Relaxed crystal structures

Rb2SBr6 (Fm-3m), relaxed in r2SCAN+rVV10:
{"group": "Fm-3m", "cell": {"a": 10.331}, "sites": [["Rb", "8c", 0.25, 0.25, 0.25], ["S", "4a", 0, 0, 0], ["Br", "24e", 0.2421, 0, 0]]}

Rb2TeI6 (Fm-3m), relaxed in r2SCAN+rVV10:
{"group": "Fm-3m", "cell": {"a": 11.574}, "sites": [["Rb", "8c", 0.25, 0.25, 0.25], ["Te", "4a", 0, 0, 0], ["I", "24e", 0.2536, 0, 0]]}

Cs2PoI6 (Fm-3m), relaxed in r2SCAN+rVV10:
{"group": "Fm-3m", "cell": {"a": 11.787}, "sites": [["Cs", "8c", 0.25, 0.25, 0.25], ["Po", "4a", 0, 0, 0], ["I", "24e", 0.2542, 0, 0]]}

Tl2PoI6 (Fm-3m), relaxed in r2SCAN+rVV10:
{"group": "Fm-3m", "cell": {"a": 11.492}, "sites": [["Tl", "8c", 0.25, 0.25, 0.25], ["Po", "4a", 0, 0, 0], ["I", "24e", 0.2584, 0, 0]]}

Tl2PtCl6 (Fm-3m), relaxed in r2SCAN+rVV10:
{"group": "Fm-3m", "cell": {"a": 9.694}, "sites": [["Tl", "8c", 0.25, 0.25, 0.25], ["Pt", "4a", 0, 0, 0], ["Cl", "24e", 0.24, 0, 0]]}

Tl2SBr6 (Fm-3m), relaxed in r2SCAN+rVV10:
{"group": "Fm-3m", "cell": {"a": 10.151}, "sites": [["Tl", "8c", 0.25, 0.25, 0.25], ["S", "4a", 0, 0, 0], ["Br", "24e", 0.2456, 0, 0]]}

K2PoI6 (Fm-3m), relaxed in r2SCAN+rVV10:
{"group": "Fm-3m", "cell": {"a": 11.653}, "sites": [["K", "8c", 0.25, 0.25, 0.25], ["Po", "4a", 0, 0, 0], ["I", "24e", 0.2559, 0, 0]]}
